Relaxed surfaces of KVO3 (Pma2)

Miller indices refer to the conventional cell with roughly a = 5.7 Å, b = 5.5 Å, c = 5.3 Å. A slab's termination, or an adsorbate's site, needn't be the most stable one. Unless it was free, the lattice is the bulk crystal's, which may come from another functional.

A (011) slab (6 K, 18 O and 6 V atoms), relaxed in r2SCAN with the first 12 atoms held:
30
Lattice="5.7181 0 0 0 7.567 0 0 0 27.185" pbc="T T F"
O 1.43 3.192 11.558
O 4.289 6.19 11.848
K 1.43 6.454 12.793
V 1.43 2.537 13.04
O 0 1.461 13.278
O 2.859 1.461 13.278
O 1.43 3.768 14.147
V 4.289 1.167 14.339
K 4.289 4.697 14.46
O 4.289 7.22 14.916
O 1.43 6.777 15.337
O 4.289 2.209 15.627
O 1.43 0.769 8.111
K 1.43 3.469 9.035
V 1.43 7.257 9.333
O 2.865 6.158 9.369
O 5.712 6.158 9.369
O 4.289 3.943 10.227
V 4.289 5.585 10.292
O 1.43 0.547 10.723
K 4.289 1.425 10.975
K 1.43 2.626 16.851
V 1.43 6.218 16.862
O 0.014 5.113 17.066
O 2.845 5.113 17.066
O 1.43 7.53 17.872
V 4.289 4.732 18.102
K 4.289 0.573 18.521
O 4.289 3.143 18.524
O 4.289 5.687 19.405

A (010) slab (6 K, 18 O and 6 V atoms), relaxed in r2SCAN:
30
Lattice="5.2089 0 0 0 5.7181 0 0 0 31.4153" pbc="T T F"
O 1.931 4.289 7.904
K 0.266 1.43 8.704
O 4.257 4.289 9.241
V 2.618 4.289 9.37
O 2.079 0.024 10.313
O 2.079 2.835 10.313
V 2.734 1.43 11.231
O 4.39 1.43 11.229
K 5.145 4.289 11.799
O 2.239 1.43 12.777
O 2.036 4.289 13.275
K 0.025 1.43 14.166
O 4.317 4.289 14.639
V 2.666 4.289 14.769
O 2.091 0 15.708
O 2.091 2.859 15.708
V 2.666 1.43 16.647
O 4.317 1.43 16.776
K 0.025 4.289 17.25
O 2.036 1.43 18.14
O 2.239 4.289 18.638
K 5.145 1.43 19.617
V 2.734 4.289 20.184
O 4.39 4.289 20.186
O 2.079 2.883 21.102
O 2.079 5.694 21.102
V 2.618 1.43 22.046
O 4.257 1.43 22.174
K 0.266 4.289 22.711
O 1.931 1.43 23.512

A (021) slab (10 K, 30 O and 10 V atoms), relaxed in r2SCAN with the first 26 atoms held:
50
Lattice="5.7181 0 0 0 11.7752 0 0 0 29.5874" pbc="T T F"
O 4.289 7.858 12.095
O 0 1.878 12.392
O 2.859 1.878 12.392
O 1.43 4.341 12.475
K 4.289 5.322 12.474
O 1.43 7.573 12.636
K 1.43 11.06 12.758
V 4.289 1.94 13.492
V 1.43 7.429 14.249
O 4.289 3.34 14.377
O 4.289 0.691 14.523
O 0 6.487 14.82
O 2.859 6.487 14.82
O 1.43 8.95 14.903
K 4.289 9.93 14.902
O 1.43 0.406 15.064
K 1.43 3.893 15.186
V 4.289 6.549 15.92
V 1.43 0.262 16.678
O 4.289 7.948 16.805
O 4.289 5.3 16.951
O 0 11.095 17.248
O 2.859 11.095 17.248
O 1.43 1.783 17.331
K 4.289 2.763 17.33
O 1.43 5.015 17.492
O 1.43 10.084 7.795
V 1.43 9.963 9.392
O 0.006 8.978 9.97
O 2.853 8.978 9.97
K 4.289 0.8 10.102
O 1.43 11.466 10.084
O 1.43 2.98 10.202
K 1.43 6.647 10.34
V 4.289 9.101 11.034
V 1.43 2.817 11.819
O 4.289 10.531 11.871
K 1.43 8.558 17.719
V 4.289 11.14 18.35
V 1.43 5.028 19.117
O 4.289 0.768 19.179
O 4.289 9.855 19.364
O 1.43 6.615 19.616
O 0.022 4.069 19.685
O 2.837 4.069 19.685
K 4.289 7.336 20.074
K 1.43 1.807 20.467
V 4.289 4.032 20.791
O 4.289 2.654 21.654
O 4.289 5.346 21.744
